Relaxed structures from a DFT study of an adlayer of CHC on N/Ti-terminated TiN(100)

They can include metastable forms and reference structures, such as a clean host or a free molecule. Learned potentials proposed many of the starting structures, and made any amorphous part.

A slab (24 C, 12 H, 48 N and 48 Ti atoms), relaxed in rev-vdW-DF2 with the first 48 atoms held:
132
Lattice="10.7848 0 0 -4.148 9.9552 0 0 0 25" pbc="T T F"
N 0.01 0 6
Ti 2.084 0.415 6
N 4.158 0.83 6
Ti 6.232 1.244 6
N 8.306 1.659 6
Ti -0.405 2.074 6
N 1.669 2.489 6
Ti 3.743 2.904 6
N 5.817 3.318 6
Ti 7.891 3.733 6
N -0.82 4.148 6
Ti 1.254 4.563 6
N 3.328 4.978 6
Ti 5.402 5.392 6
N 7.476 5.807 6
Ti -1.234 6.222 6
N 0.84 6.637 6
Ti 2.914 7.052 6
N 4.988 7.466 6
Ti 7.062 7.881 6
N -1.649 8.296 6
Ti 0.425 8.711 6
N 2.499 9.126 6
Ti 4.573 9.54 6
Ti 0.01 0 8.115
N 2.084 0.415 8.115
Ti 4.158 0.83 8.115
N 6.232 1.244 8.115
Ti 8.306 1.659 8.115
N -0.405 2.074 8.115
Ti 1.669 2.489 8.115
N 3.743 2.904 8.115
Ti 5.817 3.318 8.115
N 7.891 3.733 8.115
Ti -0.82 4.148 8.115
N 1.254 4.563 8.115
Ti 3.328 4.978 8.115
N 5.402 5.392 8.115
Ti 7.476 5.807 8.115
N -1.234 6.222 8.115
Ti 0.84 6.637 8.115
N 2.914 7.052 8.115
Ti 4.988 7.466 8.115
N 7.062 7.881 8.115
Ti -1.649 8.296 8.115
N 0.425 8.711 8.115
Ti 2.499 9.126 8.115
N 4.573 9.54 8.115
N 4.16 0.829 10.2
Ti -0.403 2.073 10.224
N 1.677 2.488 10.242
N -0.826 4.151 10.23
Ti 1.257 4.564 10.247
N 7.484 5.799 10.25
N 4.998 7.456 10.221
Ti 7.062 7.843 10.235
N 2.497 9.122 10.214
N -4.129 9.951 10.247
Ti 2.115 0.426 10.259
Ti 6.223 1.22 10.272
N 8.303 1.659 10.287
Ti 3.761 2.871 10.267
N 5.817 3.312 10.295
Ti 7.872 3.749 10.298
N 3.332 4.973 10.265
Ti 5.422 5.39 10.271
Ti -1.236 6.224 10.277
N 0.841 6.646 10.284
Ti 2.901 7.064 10.265
N -1.649 8.297 10.285
Ti 0.437 8.731 10.292
Ti 4.571 9.541 10.262
N 6.199 1.189 12.2
N -0.378 2.128 12.225
N 1.219 4.521 12.248
N 2.99 7.132 12.22
N 4.526 9.459 12.224
N 2.12 0.44 12.323
N 3.722 2.87 12.306
N 5.386 5.414 12.308
N -1.188 6.205 12.31
N 7.046 7.854 12.289
N 0.362 8.778 12.278
Ti 0.01 0.019 12.413
N 7.868 3.726 12.371
Ti -0.835 4.144 12.36
Ti 3.292 4.979 12.427
Ti 4.979 7.458 12.432
Ti -1.645 8.334 12.379
Ti 1.672 2.463 12.455
Ti 5.811 3.292 12.544
Ti 8.363 1.573 12.577
Ti 0.954 6.674 12.608
Ti 2.507 9.191 12.845
Ti 7.526 5.912 12.921
Ti 4.258 0.857 13.015
C 9.901 0.531 14.096
C 2.392 5.62 14.127
C 7.494 0.8 14.377
C 5.358 2.141 14.405
C 1.504 7.816 14.355
C -0.966 4.146 14.512
C -2.234 7.109 14.541
C 4.822 7.618 14.527
C 1.698 2.618 14.572
H -3.59 8.845 14.576
C -2.543 8.517 14.656
C 1.53 9.086 14.746
C 6.649 1.825 14.849
C 4.888 3.474 14.755
H 3.819 3.704 14.815
C 8.854 0.869 14.87
C 5.801 4.451 14.909
C 6.709 5.356 14.922
C 1.72 6.487 14.899
C -1.595 9.419 14.997
C 3.481 0.334 15.062
C -1.093 5.214 15.446
C -1.392 6.574 15.504
H 7.07 2.475 15.638
C 4.738 7.709 15.749
H 9.032 1.356 15.848
C 1.807 2.739 15.792
H 1.659 9.492 15.75
C -0.788 3.953 15.86
H 7.116 5.735 15.861
H 1.379 6.258 15.923
H 3.867 0.817 15.954
H -1.116 7.156 16.392
H -0.547 3.252 16.652
H 4.67 7.774 16.818
H 1.956 2.808 16.853

A slab (24 C, 12 H, 48 N and 48 Ti atoms), relaxed in rev-vdW-DF2 with the first 48 atoms held:
132
Lattice="10.7848 0 0 -4.148 9.9552 0 0 0 25" pbc="T T F"
N 0.01 0 6
Ti 2.084 0.415 6
N 4.158 0.83 6
Ti 6.232 1.244 6
N 8.306 1.659 6
Ti -0.405 2.074 6
N 1.669 2.489 6
Ti 3.743 2.904 6
N 5.817 3.318 6
Ti 7.891 3.733 6
N -0.82 4.148 6
Ti 1.254 4.563 6
N 3.328 4.978 6
Ti 5.402 5.392 6
N 7.476 5.807 6
Ti -1.234 6.222 6
N 0.84 6.637 6
Ti 2.914 7.052 6
N 4.988 7.466 6
Ti 7.062 7.881 6
N -1.649 8.296 6
Ti 0.425 8.711 6
N 2.499 9.126 6
Ti 4.573 9.54 6
Ti 0.01 0 8.115
N 2.084 0.415 8.115
Ti 4.158 0.83 8.115
N 6.232 1.244 8.115
Ti 8.306 1.659 8.115
N -0.405 2.074 8.115
Ti 1.669 2.489 8.115
N 3.743 2.904 8.115
Ti 5.817 3.318 8.115
N 7.891 3.733 8.115
Ti -0.82 4.148 8.115
N 1.254 4.563 8.115
Ti 3.328 4.978 8.115
N 5.402 5.392 8.115
Ti 7.476 5.807 8.115
N -1.234 6.222 8.115
Ti 0.84 6.637 8.115
N 2.914 7.052 8.115
Ti 4.988 7.466 8.115
N 7.062 7.881 8.115
Ti -1.649 8.296 8.115
N 0.425 8.711 8.115
Ti 2.499 9.126 8.115
N 4.573 9.54 8.115
Ti 2.085 0.384 10.214
Ti 6.23 1.24 10.219
N 8.301 1.651 10.21
Ti -0.425 2.057 10.197
N 5.825 3.312 10.232
Ti 7.899 3.745 10.205
Ti 1.299 4.584 10.212
N 3.343 4.979 10.189
N 7.484 5.805 10.238
N 0.838 6.645 10.178
Ti 2.93 7.01 10.176
N 4.988 7.454 10.237
Ti 7.061 7.881 10.225
Ti 0.399 8.704 10.23
Ti 4.583 9.514 10.229
N 6.635 9.952 10.237
N 4.156 0.841 10.276
N 1.67 2.486 10.252
Ti 3.752 2.959 10.286
N -0.811 4.149 10.266
Ti -1.241 6.263 10.291
N -1.659 8.303 10.26
N 2.498 9.111 10.275
Ti 5.389 5.384 10.35
Ti 1.601 2.43 12.235
Ti 0.839 6.602 12.158
N 2.053 0.504 12.276
N 6.243 1.226 12.319
N -0.402 2.067 12.298
N 7.919 3.72 12.31
N 1.308 4.59 12.287
N 5.487 5.344 12.329
N 6.979 7.849 12.28
N 4.571 9.555 12.304
Ti 8.331 1.671 12.383
Ti 5.929 3.268 12.371
Ti -0.863 4.032 12.431
Ti 7.485 5.76 12.421
N -1.222 6.247 12.449
N 2.897 7.028 12.362
Ti 5.031 7.445 12.429
Ti 4.181 0.863 12.453
N 3.733 2.923 12.472
N 0.403 8.711 12.519
Ti 2.597 9.265 12.461
Ti 10.733 0.031 12.579
Ti -1.935 8.476 12.681
C 3.197 6.069 13.223
C 2.317 4.84 13.327
C 3.316 3.699 13.555
C -0.725 6.86 13.678
C 0.085 8.005 13.652
H 1.775 4.937 14.298
Ti 5.212 5.334 14.288
C -2.808 8.997 14.341
C 3.844 0.745 14.514
C 8.234 1.767 14.501
C -0.369 4.008 14.498
C 7.472 5.65 14.514
C 5.053 7.533 14.528
C 2.457 9.027 14.524
C 10.273 0.395 14.613
C 6.037 3.018 14.57
H -0.961 6.355 14.614
C 3.711 3.696 14.931
C 7.15 2.351 15.15
C 9.23 1.064 15.229
C -3.623 9.599 15.24
C 4.96 3.3 15.437
H 2.942 4.035 15.632
C 3.552 0.591 15.698
C 0.054 3.963 15.653
C 7.243 5.443 15.718
C 4.998 7.181 15.723
C 2.26 8.873 15.727
H 7.066 2.163 16.241
H 9.16 1.042 16.337
H -3.499 9.493 16.337
H 5.059 3.171 16.524
H 3.316 0.434 16.732
H 0.346 3.883 16.683
H 7.293 5.262 16.777
H 4.98 7.2 16.799
H 2.085 8.763 16.779

A slab (24 C, 12 H, 48 N and 48 Ti atoms), relaxed in rev-vdW-DF2 with the first 48 atoms held:
132
Lattice="10.7848 0 0 -4.148 9.9552 0 0 0 25" pbc="T T F"
N 0.01 0 6
Ti 2.084 0.415 6
N 4.158 0.83 6
Ti 6.232 1.244 6
N 8.306 1.659 6
Ti -0.405 2.074 6
N 1.669 2.489 6
Ti 3.743 2.904 6
N 5.817 3.318 6
Ti 7.891 3.733 6
N -0.82 4.148 6
Ti 1.254 4.563 6
N 3.328 4.978 6
Ti 5.402 5.392 6
N 7.476 5.807 6
Ti -1.234 6.222 6
N 0.84 6.637 6
Ti 2.914 7.052 6
N 4.988 7.466 6
Ti 7.062 7.881 6
N -1.649 8.296 6
Ti 0.425 8.711 6
N 2.499 9.126 6
Ti 4.573 9.54 6
Ti 0.01 0 8.115
N 2.084 0.415 8.115
Ti 4.158 0.83 8.115
N 6.232 1.244 8.115
Ti 8.306 1.659 8.115
N -0.405 2.074 8.115
Ti 1.669 2.489 8.115
N 3.743 2.904 8.115
Ti 5.817 3.318 8.115
N 7.891 3.733 8.115
Ti -0.82 4.148 8.115
N 1.254 4.563 8.115
Ti 3.328 4.978 8.115
N 5.402 5.392 8.115
Ti 7.476 5.807 8.115
N -1.234 6.222 8.115
Ti 0.84 6.637 8.115
N 2.914 7.052 8.115
Ti 4.988 7.466 8.115
N 7.062 7.881 8.115
Ti -1.649 8.296 8.115
N 0.425 8.711 8.115
Ti 2.499 9.126 8.115
N 4.573 9.54 8.115
N 0.01 0 10.248
Ti 2.084 0.415 10.229
N 4.158 0.83 10.248
Ti 6.232 1.244 10.229
N 8.306 1.659 10.248
Ti -0.405 2.074 10.229
N 1.669 2.489 10.248
Ti 3.743 2.904 10.229
N 5.817 3.318 10.248
Ti 7.891 3.733 10.229
N -0.82 4.148 10.248
Ti 1.254 4.563 10.229
N 3.329 4.977 10.248
Ti 5.402 5.392 10.229
N 7.476 5.807 10.248
Ti -1.234 6.222 10.229
N 0.84 6.637 10.248
Ti 2.914 7.052 10.229
N 4.987 7.467 10.248
Ti 7.062 7.881 10.229
N -1.649 8.296 10.248
Ti 0.425 8.711 10.229
N 2.498 9.126 10.248
Ti 4.573 9.54 10.229
N 2.084 0.415 12.296
N 6.232 1.244 12.296
N -0.405 2.074 12.296
N 3.743 2.904 12.296
N 7.891 3.733 12.296
N 1.254 4.563 12.296
N 5.403 5.392 12.296
N -1.234 6.222 12.296
N 2.914 7.052 12.296
N 7.062 7.881 12.296
N 0.425 8.711 12.296
N 4.573 9.541 12.296
Ti 4.123 0.853 12.495
Ti 8.341 1.635 12.495
Ti 1.634 2.512 12.495
Ti 5.853 3.295 12.495
Ti -0.855 4.172 12.495
Ti 3.364 4.954 12.495
Ti 7.441 5.831 12.495
Ti 0.875 6.613 12.495
Ti 4.952 7.49 12.495
Ti -1.614 8.272 12.495
Ti 2.464 9.149 12.495
Ti -4.103 9.932 12.495
C 3.844 1.038 14.503
C 8.622 1.454 14.503
C 1.356 2.7 14.503
C 6.13 3.108 14.503
C -1.131 4.361 14.503
C 3.643 4.77 14.503
C 7.162 6.016 14.503
C 1.156 6.431 14.503
C 4.675 7.677 14.503
C -1.336 8.086 14.503
C 2.187 9.338 14.503
C -3.823 9.748 14.503
C 9.004 1.211 15.648
C 3.465 1.285 15.648
C 6.507 2.858 15.648
C 0.984 2.957 15.648
C 4.019 4.518 15.648
C -1.505 4.616 15.648
C 1.537 6.188 15.648
C 6.783 6.263 15.648
C -0.96 7.835 15.648
C 4.302 7.934 15.648
C -3.448 9.495 15.648
C 1.814 9.593 15.648
H 9.29 1.031 16.664
H 3.182 1.47 16.664
H 6.789 2.671 16.664
H 0.707 3.151 16.664
H 4.299 4.328 16.664
H -1.785 4.806 16.664
H 1.823 6.008 16.664
H 6.5 6.448 16.664
H -0.678 7.648 16.664
H 4.025 8.128 16.664
H -3.168 9.306 16.664
H 1.534 9.784 16.664

A slab (24 C, 12 H, 48 N and 48 Ti atoms), relaxed in rev-vdW-DF2 with the first 48 atoms held:
132
Lattice="10.7848 0 0 -4.148 9.9552 0 0 0 25" pbc="T T F"
N 0.01 0 6
Ti 2.084 0.415 6
N 4.158 0.83 6
Ti 6.232 1.244 6
N 8.306 1.659 6
Ti -0.405 2.074 6
N 1.669 2.489 6
Ti 3.743 2.904 6
N 5.817 3.318 6
Ti 7.891 3.733 6
N -0.82 4.148 6
Ti 1.254 4.563 6
N 3.328 4.978 6
Ti 5.402 5.392 6
N 7.476 5.807 6
Ti -1.234 6.222 6
N 0.84 6.637 6
Ti 2.914 7.052 6
N 4.988 7.466 6
Ti 7.062 7.881 6
N -1.649 8.296 6
Ti 0.425 8.711 6
N 2.499 9.126 6
Ti 4.573 9.54 6
Ti 0.01 0 8.115
N 2.084 0.415 8.115
Ti 4.158 0.83 8.115
N 6.232 1.244 8.115
Ti 8.306 1.659 8.115
N -0.405 2.074 8.115
Ti 1.669 2.489 8.115
N 3.743 2.904 8.115
Ti 5.817 3.318 8.115
N 7.891 3.733 8.115
Ti -0.82 4.148 8.115
N 1.254 4.563 8.115
Ti 3.328 4.978 8.115
N 5.402 5.392 8.115
Ti 7.476 5.807 8.115
N -1.234 6.222 8.115
Ti 0.84 6.637 8.115
N 2.914 7.052 8.115
Ti 4.988 7.466 8.115
N 7.062 7.881 8.115
Ti -1.649 8.296 8.115
N 0.425 8.711 8.115
Ti 2.499 9.126 8.115
N 4.573 9.54 8.115
N 0.015 0.005 10.242
Ti 2.072 0.4 10.211
N 4.155 0.827 10.179
Ti 6.254 1.252 10.232
N 8.303 1.663 10.24
Ti -0.428 2.063 10.241
N 1.671 2.488 10.19
Ti 3.759 2.926 10.243
N 5.826 3.313 10.237
Ti 7.886 3.744 10.218
N -0.828 4.151 10.189
Ti 1.247 4.585 10.214
N 3.319 4.977 10.242
Ti 5.391 5.375 10.184
N 7.466 5.812 10.236
N 0.846 6.639 10.24
Ti 2.927 7.047 10.232
Ti 7.072 7.891 10.187
N -1.647 8.305 10.247
Ti 0.425 8.685 10.221
N 2.504 9.121 10.188
Ti -1.244 6.233 10.265
N 4.997 7.457 10.266
Ti 4.585 9.532 10.269
Ti 4.172 0.86 12.201
Ti 1.676 2.484 12.223
Ti -0.818 4.15 12.228
N 5.375 5.347 12.228
N 7.082 7.926 12.229
Ti 2.496 9.149 12.223
N 6.229 1.248 12.412
Ti 8.309 1.64 12.385
N -0.4 2.069 12.428
N 3.736 2.905 12.438
Ti 5.795 3.372 12.403
Ti 3.418 4.986 12.404
Ti 7.353 5.901 12.429
Ti 0.807 6.622 12.379
Ti -1.738 8.247 12.426
Ti 6.625 9.884 12.414
N 2.082 0.402 12.483
N 7.884 3.751 12.483
N 1.263 4.563 12.454
N -1.278 6.197 12.474
N 2.936 7.064 12.454
Ti 5.148 7.373 12.458
N 0.414 8.709 12.483
N 4.561 9.493 12.455
C 0.845 3.956 13.645
C 5.732 0.544 13.686
C 2.504 1.007 13.667
C 3.265 2.171 13.701
C 0.075 2.782 13.671
C 8.344 4.287 13.678
C -1.69 5.463 13.729
C 3.256 7.676 13.657
C 4.061 8.832 13.696
C 0.807 9.341 13.656
C 6.446 6.492 14.219
C 8.288 1.684 14.497
C 5.851 3.434 14.483
C 3.308 4.98 14.485
C 0.908 6.718 14.466
C -1.723 8.263 14.497
C -4.126 9.918 14.498
H 6.04 1.047 14.601
H -0.242 2.315 14.6
H 3.587 2.66 14.619
H 4.321 9.343 14.621
H -1.327 5.907 14.653
C 5.645 6.962 15.032
C 0.061 0.055 15.722
C 8.279 1.666 15.726
C 5.894 3.534 15.706
C 3.132 4.843 15.695
C 0.943 6.893 15.684
C -1.706 8.187 15.723
H 5.003 7.29 15.825
H 2.967 4.727 16.748
H 1.005 7.061 16.741
H 0.13 0.125 16.79
H 8.271 1.684 16.798
H 5.953 3.665 16.768
H -1.716 8.143 16.794

A slab (48 N and 48 Ti atoms), relaxed in rev-vdW-DF2 with the first 48 atoms held:
96
Lattice="10.7848 0 0 -4.148 9.9552 0 0 0 25" pbc="T T F"
N 0.01 0 6
Ti 2.084 0.415 6
N 4.158 0.83 6
Ti 6.232 1.244 6
N 8.306 1.659 6
Ti -0.405 2.074 6
N 1.669 2.489 6
Ti 3.743 2.904 6
N 5.817 3.318 6
Ti 7.891 3.733 6
N -0.82 4.148 6
Ti 1.254 4.563 6
N 3.328 4.978 6
Ti 5.402 5.392 6
N 7.476 5.807 6
Ti -1.234 6.222 6
N 0.84 6.637 6
Ti 2.914 7.052 6
N 4.988 7.466 6
Ti 7.062 7.881 6
N -1.649 8.296 6
Ti 0.425 8.711 6
N 2.499 9.126 6
Ti 4.573 9.54 6
Ti 0.01 0 8.115
N 2.084 0.415 8.115
Ti 4.158 0.83 8.115
N 6.232 1.244 8.115
Ti 8.306 1.659 8.115
N -0.405 2.074 8.115
Ti 1.669 2.489 8.115
N 3.743 2.904 8.115
Ti 5.817 3.318 8.115
N 7.891 3.733 8.115
Ti -0.82 4.148 8.115
N 1.254 4.563 8.115
Ti 3.328 4.978 8.115
N 5.402 5.392 8.115
Ti 7.476 5.807 8.115
N -1.234 6.222 8.115
Ti 0.84 6.637 8.115
N 2.914 7.052 8.115
Ti 4.988 7.466 8.115
N 7.062 7.881 8.115
Ti -1.649 8.296 8.115
N 0.425 8.711 8.115
Ti 2.499 9.126 8.115
N 4.573 9.54 8.115
N 0.01 0 10.243
Ti 2.084 0.415 10.222
N 4.158 0.83 10.243
Ti 6.233 1.245 10.222
N 8.306 1.66 10.243
Ti -0.405 2.074 10.222
N 1.669 2.489 10.243
Ti 3.743 2.905 10.222
N 5.818 3.319 10.243
Ti 7.892 3.733 10.222
N -0.819 4.148 10.243
Ti 1.255 4.564 10.222
N 3.329 4.978 10.243
Ti 5.402 5.393 10.222
N 7.477 5.808 10.243
Ti -1.234 6.223 10.222
N 0.84 6.637 10.243
Ti 2.914 7.051 10.222
N 4.988 7.467 10.243
Ti 7.062 7.882 10.222
N -1.649 8.296 10.243
Ti 0.425 8.711 10.222
N 2.499 9.126 10.243
Ti 4.574 9.541 10.222
Ti 0.01 0.001 12.237
Ti 4.159 0.83 12.236
Ti 8.306 1.66 12.237
Ti 1.67 2.489 12.236
Ti 5.818 3.32 12.237
Ti -0.819 4.148 12.237
Ti 3.328 4.979 12.237
Ti 7.477 5.808 12.237
Ti 0.84 6.637 12.237
Ti 4.988 7.467 12.237
Ti -1.649 8.297 12.237
Ti 2.5 9.126 12.236
N 2.084 0.415 12.388
N 6.233 1.244 12.388
N -0.404 2.074 12.388
N 3.743 2.904 12.388
N 7.892 3.734 12.388
N 1.254 4.563 12.388
N 5.403 5.393 12.388
N -1.234 6.223 12.388
N 2.914 7.052 12.388
N 7.062 7.881 12.388
N 0.425 8.711 12.388
N 4.573 9.541 12.388
